Relaxed crystal structures

Sr3Ni6As4P2 (Immm), relaxed in r2SCAN:
{"group": "Immm", "cell": {"a": 4.011, "b": 10.703, "c": 12.126}, "sites": [["Sr", "2a", 0, 0, 0], ["Sr", "4i", 0, 0, 0.3181], ["Ni", "4h", 0, 0.2162, 0.5], ["Ni", "8l", 0, 0.2668, 0.1452], ["As", "8l", 0, 0.3405, 0.3336], ["P", "4g", 0, 0.3864, 0]]}

Hf2NiAsP (P63/mmc), relaxed in r2SCAN:
{"group": "P6_3/mmc", "cell": {"a": 3.766, "c": 13.22}, "sites": [["Hf", "4f", "1/3", "2/3", 0.617], ["Ni", "2b", 0, 0, 0.25], ["As", "2a", 0, 0, 0], ["P", "2c", "1/3", "2/3", 0.25]]}

Hf2AsP (P63/mmc), relaxed in r2SCAN:
{"group": "P6_3/mmc", "cell": {"a": 3.724, "c": 12.629}, "sites": [["Hf", "4f", "1/3", "2/3", 0.6233], ["As", "2a", 0, 0, 0], ["P", "2c", "1/3", "2/3", 0.25]]}

SrFe2AsP (I4mm), relaxed in r2SCAN:
{"group": "I4mm", "cell": {"a": 3.911, "c": 12.34}, "sites": [["Sr", "2a", 0, 0, 0], ["Fe", "4b", 0, 0.5, 0.2411], ["As", "2a", 0, 0, 0.3568], ["P", "2a", 0, 0, 0.6414]]}
